Relaxed structures from a DFT study of gaseous RhI; name: rhodium monoiodide

They can include metastable forms and fragments. An ion may have rearranged or come apart. Learned potentials proposed many of the starting structures.

The neutral form of RhI (1 I and 1 Rh atoms, triplet), relaxed in ωB97X-D3(BJ):
2
pbc="F F F"
Rh 0.758 0.986 0.264
I -0.758 -0.986 -0.264

The cation of RhI (1 I and 1 Rh atoms, charge +1, quartet), relaxed in ωB97X-D3(BJ):
2
pbc="F F F"
Rh 0.749 0.975 0.242
I -0.749 -0.975 -0.242

The anion of RhI (1 I and 1 Rh atoms, charge -1, doublet), relaxed in ωB97X-D3(BJ):
2
pbc="F F F"
Rh 0.775 0.961 0.276
I -0.775 -0.961 -0.276
